Relaxed surfaces of Hf2NaN3 (P63/mmc)

Miller indices refer to the conventional cell with roughly a = 3.2 Å, c = 17.2 Å. A slab's termination, or an adsorbate's site, needn't be the most stable one. Unless it was free, the lattice is the bulk crystal's, which may come from another functional.

A (0001) slab (8 Hf, 12 N and 4 Na atoms), relaxed in r2SCAN with the first 14 atoms held:
24
Lattice="3.2239 0 0 0 5.584 0 0 0 32.3543" pbc="T T F"
N 0 0 11.839
N 1.612 2.792 11.839
Hf 1.612 0.931 13.262
Hf 0 3.723 13.262
N 0 1.861 14.253
N 1.612 4.653 14.253
Na 1.612 0.931 16.177
Na 0 3.723 16.177
N 0 1.861 18.101
N 1.612 4.653 18.101
Hf 1.612 0.931 19.092
Hf 0 3.723 19.092
N 0 0 20.516
N 1.612 2.792 20.516
Na 1.612 2.743 7.964
N 0 3.696 9.412
N 1.612 0.957 9.477
Hf 1.612 4.679 10.362
Hf 0 1.847 10.459
Hf 1.612 4.639 21.896
Hf 0 1.887 21.992
N 1.612 0.904 22.942
N 0 3.749 22.877
Na 0 5.535 24.39

A (0001) slab (4 Hf, 6 N and 2 Na atoms), relaxed in r2SCAN with the first 5 atoms held:
12
Lattice="3.2239 0 0 -1.612 2.792 0 0 0 30.4304" pbc="T T F"
N 1.612 0.931 12.329
Na 0 1.861 14.253
N 1.612 0.931 16.177
Hf 0 1.861 17.168
N 0 0 18.592
N 0 1.861 7.625
Hf 1.612 0.931 8.424
N 0 0 9.973
Hf 0 1.861 11.294
Hf 1.612 0.931 20
N 0 1.861 21.013
Na 1.612 0.931 22.887
